Relaxed structures: R-3m NaYS2(0001) on R-3m RbLuSe2(0001)

2 cells of NaYS2(0001) on 2 of RbLuSe2(0001), with [11-20] along [11-20]; the film is strained by +3.9% and +3.9% in the plane and −2.9% along its normal. The learned potential PET-MAD placed the film on the substrate, for up to three pairs of terminations. DFT then relaxed up to 6 Å on each side of the interface, with the rest of the substrate held and the rest of the film rigid, and the same atoms of each slab alone.

The interface (6 Lu, 6 Na, 6 Rb, 12 S, 12 Se and 6 Y atoms), relaxed in r2SCAN+rVV10:
48
Lattice="-2.0555 3.5602 0 -6.1664 -3.5602 0 0 0 56" pbc="T T F"
Rb -4.135 -0.015 6.911
Se -6.185 -1.194 9.043
Se -2.044 -1.177 9.04
Lu -4.134 -2.383 10.583
Lu -2.043 1.195 10.576
Se -4.108 0.005 12.124
Se -0.006 -0.001 12.129
Rb -6.166 -1.187 14.485
Rb -2.056 -1.187 14.485
Se -4.111 -2.374 16.905
Se -2.055 1.187 16.905
Lu -4.111 0 18.43
Lu 0 0 18.43
Se -6.166 -1.187 19.955
Se -2.056 -1.187 19.955
Rb -4.111 -2.374 22.374
Rb -2.055 1.187 22.374
Se -4.087 0.011 24.803
Se -2.073 3.547 24.761
Lu -6.168 -1.192 26.274
Lu -4.099 2.377 26.336
Se -6.212 1.156 27.782
Se -1.998 1.216 27.87
Rb -4.122 -0.013 30.008
Na -2.068 3.545 30.039
S -6.244 -1.241 32.049
S -4.091 2.376 32.136
Y -6.203 1.156 33.527
Y -2.075 1.166 33.568
S -4.159 -0.037 34.979
S -2.062 3.547 35.014
Na -6.192 -1.212 36.746
Na -4.137 2.349 36.746
S -6.192 1.16 38.475
S -2.081 1.16 38.475
Y -4.135 -0.025 39.928
Y -2.08 3.535 39.928
S -6.192 -1.212 41.38
S -4.136 2.348 41.38
Na -6.192 1.162 43.11
Na -2.081 1.162 43.11
S -4.107 -0.009 44.863
S -2.111 3.517 44.861
Y -6.168 -1.199 46.254
Y -4.164 2.33 46.354
S -6.218 1.147 47.717
S -2.043 1.184 47.799
Na -8.213 -0.005 49.09

The strained slab of R-3m NaYS2(0001) alone (6 Na, 12 S and 6 Y atoms), relaxed in r2SCAN+rVV10:
24
Lattice="-2.0555 3.5602 0 -6.1664 -3.5602 0 0 0 32" pbc="T T F"
Na -2.112 3.511 6.843
S -6.218 -1.233 8.126
S -4.104 2.361 8.21
Y -6.154 1.176 9.576
Y -2.1 1.144 9.664
S -8.211 -0.01 11.076
S -4.158 -0.044 11.067
Na -6.185 -1.214 12.816
Na -4.129 2.346 12.816
S -6.184 1.158 14.546
S -2.073 1.158 14.546
Y -4.128 -0.028 15.998
Y -2.072 3.533 15.998
S -6.184 -1.214 17.451
S -4.129 2.346 17.451
Na -6.185 1.159 19.181
Na -2.074 1.159 19.181
S -4.099 -0.011 20.934
S -2.104 3.515 20.931
Y -6.16 -1.201 22.325
Y -4.157 2.327 22.424
S -6.21 1.145 23.787
S -2.035 1.181 23.869
Na -8.206 -0.007 25.16
